Computed properties of Zr4Co3Ga (P4/mmm)

Zr4Co3Ga was modelled from Sc4Co3Ga (P4/mmm; itself a constructed crystal) by replacing Sc by Zr.

VASP relaxed the cell in PBEsol, with PBE PAW potentials (Co, Ga_d, Zr_sv), a 450 eV cutoff, Gaussian smearing of 0.1 eV. That geometry also served for r2SCAN (GPAW). A copy was also relaxed with the machine-learned potential MACE-MPA-0.

Computing times, on virtual CPUs of a shared Intel Xeon server
Method | k-points | One run
PBEsol (VASP) | 11×11×3 | not given
r2SCAN (GPAW) | 11×11×3 | 7.2 min on 8 CPUs
MACE-MPA-0 | n/a | under 1 s on 1 CPU
PBEsol+DMFT (w2dynamics) | 12×12×4 | not given
One run is the wall time to compute the 8-atom cell from scratch, at fixed geometry with those k-points, plus any analysis of its bands, orbitals and charges, which differs between methods. DMFT's k-points and times are for primitive cells, which can have fewer atoms, and one run covers its bands and all the iterations of its loop.

The anisotropy is the energy with the spins across an axis, as a mean over such directions, less that with them along it. Here that axis is the crystal's main axis of symmetry. It is the spin-orbit part alone, with no dipolar or shape energy, for a perfectly ordered crystal at 0 K, from the magnetic force theorem on a finer k-mesh than the one listed (in the first method, 21×21×5). In tests on 17 metals, PBEsol gave the measured sign for 16, but came within a factor of two for only 10. The spins were started parallel, and another order may lie lower.

The crystal is tetragonal (P4/mmm). Its primitive cell in fractional coordinates:
a, b, c = 3.094, 3.094, 13.522 Å; α, β, γ = 90°, 90°, 90°
Zr 0 0 0.1178
Zr 0 0 0.8822
Zr 0 0 0.3561
Zr 0 0 0.6439
Co 0.5 0.5 0
Co 0.5 0.5 0.2296
Co 0.5 0.5 0.7704
Ga 0.5 0.5 0.5

At 0 K, MACE-MPA-0 finds no imaginary vibration in a supercell of 32 atoms.

Property | Method and value
Formation energy (eV/atom) | PBEsol gives −0.358, MACE-MPA-0 gives −0.331
Spin moment per atom (μB) | PBEsol gives 0.18, r2SCAN gives 0.44
Volume per atom (Å³) | PBEsol gives 16.18, MACE-MPA-0 gives 16.98
Magnetocrystalline anisotropy (positive for an easy axis), in meV/atom | PBEsol gives 0.007

It has no band gap in PBEsol, and the states at the Fermi level are mainly Co d and Zr d. LDA in the program Quantum ESPRESSO disagrees on the spin moment per atom, giving 0.00 μB. Dynamical mean-field theory (PBEsol+DMFT in w2dynamics; U = 7.3 eV and J = 0.88 eV on Co d) describes the paramagnet at 600 K. Such results depend on U and J. The paramagnet is a Fermi liquid. It has a mass enhancement of 1.6 and no large unscreened d moment.